Relaxed crystal structures

GaSe (Pnnm), relaxed in r2SCAN:
{"group": "Pnnm", "cell": {"a": 5.898, "b": 9.299, "c": 3.839}, "sites": [["Ga", "4g", 0.0665, 0.1254, 0], ["Se", "4g", 0.1814, 0.6618, 0]]}

AlO (Pnnm), relaxed in r2SCAN:
{"group": "Pnnm", "cell": {"a": 4.704, "b": 8.335, "c": 2.944}, "sites": [["Al", "4g", 0.0584, 0.1517, 0], ["O", "4g", 0.2563, 0.7225, 0]]}
